Relaxed structures from a DFT study of H2O2 adsorbed on bare Si0.5Ge0.5(100), with buckled dimers (p(2×2))

They can include metastable forms and reference structures, such as a clean host or a free molecule. Learned potentials proposed many of the starting structures, and made any amorphous part.

A slab (Ge28H18O2Si28), relaxed in r2SCAN+rVV10 with the first 32 atoms held:
76
Lattice="11.0667 0 0 0 11.0667 0 0 0 27" pbc="T T F"
H 3.598 0.842 5.015
H 9.121 0.841 5.006
H 4.704 1.916 5.021
H 10.257 1.954 5.036
H 0.807 3.582 5.037
H 6.372 3.599 5.017
H 1.93 4.685 5.029
H 7.483 4.721 5.046
H 9.133 6.326 5.044
H 3.584 6.371 5
H 4.724 7.489 5.036
H 10.237 7.505 5.044
H 0.831 9.102 5.049
H 6.342 9.119 5.042
H 1.928 10.234 5.017
H 7.467 10.225 5.018
Ge 2.767 0 5.959
Ge 8.3 0 5.959
Si 0 2.767 5.959
Ge 5.533 2.767 5.959
Ge 2.767 5.533 5.959
Si 8.3 5.533 5.959
Si 0 8.3 5.959
Si 5.533 8.3 5.959
Si 1.383 1.383 7.343
Ge 6.917 1.383 7.343
Si 4.15 4.15 7.343
Ge 9.683 4.15 7.343
Si 1.383 6.917 7.343
Si 6.917 6.917 7.343
Ge 4.15 9.683 7.343
Ge 9.683 9.683 7.343
Si 2.711 2.829 8.67
Si 0.038 5.527 8.7
Ge 5.545 5.515 8.726
Ge 2.771 8.252 8.74
Si 8.245 8.322 8.689
Si 5.55 11.058 8.714
Ge 0.005 0.033 8.763
Ge 8.344 2.719 8.792
Ge 4.101 1.399 9.965
Ge 9.641 6.91 9.981
Si 1.401 9.664 10.042
Si 6.945 4.134 10.071
Si 1.353 4.153 10.132
Si 9.729 1.382 10.241
Ge 4.188 6.903 10.23
Ge 6.901 9.69 10.181
Si 2.771 11.042 11.313
Ge 5.514 2.771 11.415
Si 8.273 5.539 11.366
Ge 11.021 8.33 11.391
Si 0.041 2.776 11.566
Ge 2.718 5.508 11.625
Si 5.548 8.311 11.64
Ge 8.355 11.053 11.67
Si 1.524 1.335 12.761
Si 4.056 9.747 12.827
Ge 9.615 4.202 12.881
Si 7.04 6.909 12.87
Ge 6.984 1.532 13.037
Ge 1.426 7.095 13
Si 9.693 9.532 12.994
Ge 4.075 4.024 13.051
Si 4.859 0.707 13.637
Si 6.206 4.87 13.668
Si 10.375 6.314 13.666
Si 0.624 10.486 13.798
Ge 2.411 8.876 14.443
Ge 3.116 2.193 14.474
Ge 7.902 3.322 14.546
Ge 8.677 7.852 14.5
O 0.409 0.28 15.5
H 1.129 0.956 15.596
H 1.219 9.851 16.373
O 0.545 10.504 16.693

A slab (Ge28H18O2Si28), relaxed in r2SCAN+rVV10 with the first 32 atoms held:
76
Lattice="11.0667 0 0 0 11.0667 0 0 0 27" pbc="T T F"
H 3.598 0.842 5.015
H 9.121 0.841 5.006
H 4.704 1.916 5.021
H 10.257 1.954 5.036
H 0.807 3.582 5.037
H 6.372 3.599 5.017
H 1.93 4.685 5.029
H 7.483 4.721 5.046
H 9.133 6.326 5.044
H 3.584 6.371 5
H 4.724 7.489 5.036
H 10.237 7.505 5.044
H 0.831 9.102 5.049
H 6.342 9.119 5.042
H 1.928 10.234 5.017
H 7.467 10.225 5.018
Ge 2.767 0 5.959
Ge 8.3 0 5.959
Si 0 2.767 5.959
Ge 5.533 2.767 5.959
Ge 2.767 5.533 5.959
Si 8.3 5.533 5.959
Si 0 8.3 5.959
Si 5.533 8.3 5.959
Si 1.383 1.383 7.343
Ge 6.917 1.383 7.343
Si 4.15 4.15 7.343
Ge 9.683 4.15 7.343
Si 1.383 6.917 7.343
Si 6.917 6.917 7.343
Ge 4.15 9.683 7.343
Ge 9.683 9.683 7.343
Si 2.712 2.829 8.67
Si 0.043 5.526 8.705
Ge 5.548 5.515 8.721
Ge 2.771 8.253 8.739
Si 8.247 8.323 8.69
Si 5.542 11.061 8.717
Ge 11.063 0.035 8.76
Ge 8.347 2.719 8.79
Ge 4.118 1.427 9.977
Ge 9.655 6.924 9.986
Si 1.417 9.69 10.032
Si 1.348 4.139 10.139
Si 6.961 4.15 10.062
Si 9.72 1.372 10.246
Ge 4.18 6.89 10.224
Ge 6.892 9.681 10.177
Si 2.767 0.005 11.313
Ge 5.581 2.766 11.409
Si 8.288 5.551 11.364
Ge 0.017 8.325 11.399
Si 0.035 2.758 11.576
Ge 2.74 5.47 11.627
Si 5.539 8.292 11.631
Ge 8.335 11.045 11.672
Si 1.485 1.314 12.817
Si 4.016 9.724 12.769
Ge 9.591 4.167 12.884
Si 7.018 6.877 12.866
Ge 6.927 1.496 13.032
Ge 4.088 3.964 13.031
Ge 1.433 7.035 13.023
Si 9.641 9.495 12.993
Si 6.2 4.823 13.649
Si 0.643 10.347 13.601
Si 10.365 6.264 13.684
Si 4.873 0.562 13.836
Ge 2.392 8.864 14.44
Ge 3.1 2.181 14.476
Ge 7.879 3.277 14.549
Ge 8.657 7.811 14.494
O 5.073 10.742 15.531
H 4.345 10.071 15.614
H 4.271 1.168 16.417
O 4.939 0.507 16.732

A slab (Ge28H18O2Si28), relaxed in r2SCAN+rVV10 with the first 32 atoms held:
76
Lattice="11.0667 0 0 0 11.0667 0 0 0 27" pbc="T T F"
H 3.598 0.842 5.015
H 9.121 0.841 5.006
H 4.704 1.916 5.021
H 10.257 1.954 5.036
H 0.807 3.582 5.037
H 6.372 3.599 5.017
H 1.93 4.685 5.029
H 7.483 4.721 5.046
H 9.133 6.326 5.044
H 3.584 6.371 5
H 4.724 7.489 5.036
H 10.237 7.505 5.044
H 0.831 9.102 5.049
H 6.342 9.119 5.042
H 1.928 10.234 5.017
H 7.467 10.225 5.018
Ge 2.767 0 5.959
Ge 8.3 0 5.959
Si 0 2.767 5.959
Ge 5.533 2.767 5.959
Ge 2.767 5.533 5.959
Si 8.3 5.533 5.959
Si 0 8.3 5.959
Si 5.533 8.3 5.959
Si 1.383 1.383 7.343
Ge 6.917 1.383 7.343
Si 4.15 4.15 7.343
Ge 9.683 4.15 7.343
Si 1.383 6.917 7.343
Si 6.917 6.917 7.343
Ge 4.15 9.683 7.343
Ge 9.683 9.683 7.343
Si 2.71 2.828 8.671
Si 0.044 5.523 8.703
Ge 5.544 5.519 8.723
Ge 2.77 8.254 8.741
Si 8.245 8.322 8.686
Si 5.54 11.062 8.717
Ge 0.002 0.034 8.762
Ge 8.348 2.718 8.79
Ge 4.111 1.423 9.979
Ge 9.654 6.923 9.977
Si 1.425 9.697 10.041
Si 1.347 4.137 10.14
Si 6.962 4.152 10.057
Si 9.729 1.379 10.245
Ge 4.173 6.889 10.23
Ge 6.888 9.678 10.172
Si 2.774 0.003 11.337
Ge 5.564 2.781 11.401
Si 8.29 5.552 11.358
Ge 0.01 8.327 11.383
Si 0.044 2.757 11.589
Ge 2.737 5.458 11.632
Si 5.532 8.296 11.632
Ge 8.337 11.046 11.651
Si 1.504 1.325 12.847
Si 4.033 9.734 12.8
Ge 9.583 4.166 12.888
Si 7.008 6.871 12.852
Ge 6.932 1.506 12.994
Ge 1.41 7.028 13.003
Si 9.643 9.502 12.972
Ge 4.066 3.941 13.055
Si 6.183 4.816 13.634
Si 0.639 10.361 13.595
Si 10.348 6.265 13.695
Si 4.902 0.557 13.874
Ge 2.368 8.848 14.415
Ge 7.865 3.275 14.537
Ge 8.635 7.829 14.473
Ge 3.12 2.158 14.569
H 6.333 10.308 15.379
O 5.604 10.945 15.504
H 4.085 9.742 15.852
O 4.696 10.227 16.465

A slab (Ge28H18O2Si28), relaxed in r2SCAN+rVV10 with the first 32 atoms held:
76
Lattice="11.0667 0 0 0 11.0667 0 0 0 27" pbc="T T F"
H 3.598 0.842 5.015
H 9.121 0.841 5.006
H 4.704 1.916 5.021
H 10.257 1.954 5.036
H 0.807 3.582 5.037
H 6.372 3.599 5.017
H 1.93 4.685 5.029
H 7.483 4.721 5.046
H 9.133 6.326 5.044
H 3.584 6.371 5
H 4.724 7.489 5.036
H 10.237 7.505 5.044
H 0.831 9.102 5.049
H 6.342 9.119 5.042
H 1.928 10.234 5.017
H 7.467 10.225 5.018
Ge 2.767 0 5.959
Ge 8.3 0 5.959
Si 0 2.767 5.959
Ge 5.533 2.767 5.959
Ge 2.767 5.533 5.959
Si 8.3 5.533 5.959
Si 0 8.3 5.959
Si 5.533 8.3 5.959
Si 1.383 1.383 7.343
Ge 6.917 1.383 7.343
Si 4.15 4.15 7.343
Ge 9.683 4.15 7.343
Si 1.383 6.917 7.343
Si 6.917 6.917 7.343
Ge 4.15 9.683 7.343
Ge 9.683 9.683 7.343
Si 2.707 2.825 8.671
Si 0.044 5.521 8.703
Ge 5.541 5.529 8.718
Ge 2.77 8.256 8.743
Si 8.242 8.32 8.686
Si 5.539 11.062 8.718
Ge 0.012 0.032 8.766
Ge 8.35 2.718 8.788
Ge 4.103 1.415 9.98
Si 6.963 4.165 10.041
Ge 9.656 6.923 9.975
Si 1.347 4.136 10.141
Si 1.437 9.696 10.056
Si 9.735 1.377 10.241
Ge 4.17 6.892 10.234
Ge 6.885 9.675 10.172
Ge 5.553 2.806 11.363
Si 8.293 5.548 11.357
Ge 0.002 8.329 11.382
Si 2.793 11.061 11.373
Si 0.05 2.748 11.592
Ge 2.724 5.468 11.633
Si 5.53 8.297 11.643
Ge 8.344 11.042 11.637
Si 7.015 6.873 12.849
Si 1.505 1.319 12.864
Ge 6.903 1.508 12.916
Ge 9.593 4.164 12.889
Si 4.027 9.7 12.864
Ge 4.061 3.945 13.038
Ge 1.407 7.047 13.006
Si 9.648 9.51 12.974
Si 6.169 4.828 13.628
Si 0.657 10.343 13.606
Si 10.352 6.269 13.696
Si 4.912 0.568 13.857
Ge 7.845 3.263 14.477
Ge 8.638 7.834 14.471
Ge 2.368 8.827 14.491
Ge 3.134 2.165 14.567
H 6.197 10.145 15.37
O 5.574 10.886 15.504
H 6.808 1.305 15.758
O 6.323 0.73 16.4

A slab (Ge28H18O2Si28), relaxed in r2SCAN+rVV10 with the first 32 atoms held:
76
Lattice="11.0667 0 0 0 11.0667 0 0 0 27" pbc="T T F"
H 3.598 0.842 5.015
H 9.121 0.841 5.006
H 4.704 1.916 5.021
H 10.257 1.954 5.036
H 0.807 3.582 5.037
H 6.372 3.599 5.017
H 1.93 4.685 5.029
H 7.483 4.721 5.046
H 9.133 6.326 5.044
H 3.584 6.371 5
H 4.724 7.489 5.036
H 10.237 7.505 5.044
H 0.831 9.102 5.049
H 6.342 9.119 5.042
H 1.928 10.234 5.017
H 7.467 10.225 5.018
Ge 2.767 0 5.959
Ge 8.3 0 5.959
Si 0 2.767 5.959
Ge 5.533 2.767 5.959
Ge 2.767 5.533 5.959
Si 8.3 5.533 5.959
Si 0 8.3 5.959
Si 5.533 8.3 5.959
Si 1.383 1.383 7.343
Ge 6.917 1.383 7.343
Si 4.15 4.15 7.343
Ge 9.683 4.15 7.343
Si 1.383 6.917 7.343
Si 6.917 6.917 7.343
Ge 4.15 9.683 7.343
Ge 9.683 9.683 7.343
Si 2.723 2.817 8.676
Si 0.035 5.526 8.707
Ge 5.537 5.527 8.716
Ge 2.771 8.258 8.739
Si 8.249 8.31 8.69
Si 5.538 11.063 8.715
Ge 0.006 0.033 8.765
Ge 8.35 2.72 8.787
Ge 4.12 1.408 10.004
Si 6.942 4.145 10.039
Ge 9.623 6.888 10.007
Si 1.417 9.68 10.048
Si 1.357 4.143 10.121
Si 9.732 1.384 10.241
Ge 4.179 6.907 10.229
Ge 6.896 9.686 10.155
Ge 5.537 2.819 11.406
Si 8.22 5.529 11.387
Ge 11.047 8.32 11.382
Si 2.766 11.056 11.363
Si 0.051 2.771 11.569
Ge 2.727 5.476 11.608
Si 5.549 8.325 11.625
Ge 8.338 11.05 11.639
Si 4.048 9.721 12.85
Si 1.512 1.357 12.852
Ge 9.61 4.197 12.861
Si 7.022 6.921 12.861
Ge 6.944 1.51 12.989
Ge 4.131 4.016 12.991
Ge 1.431 7.059 12.989
Si 9.667 9.533 12.98
Si 4.819 0.694 13.641
Si 0.667 10.387 13.618
Si 10.371 6.311 13.656
Si 5.688 5.442 14.137
Ge 3.148 2.242 14.502
Ge 8.675 7.853 14.466
Ge 2.386 8.851 14.468
Ge 8.295 2.902 14.612
O 6.79 4.389 14.963
H 4.383 6.833 15.405
O 5.052 6.143 15.484
H 6.744 4.534 15.917
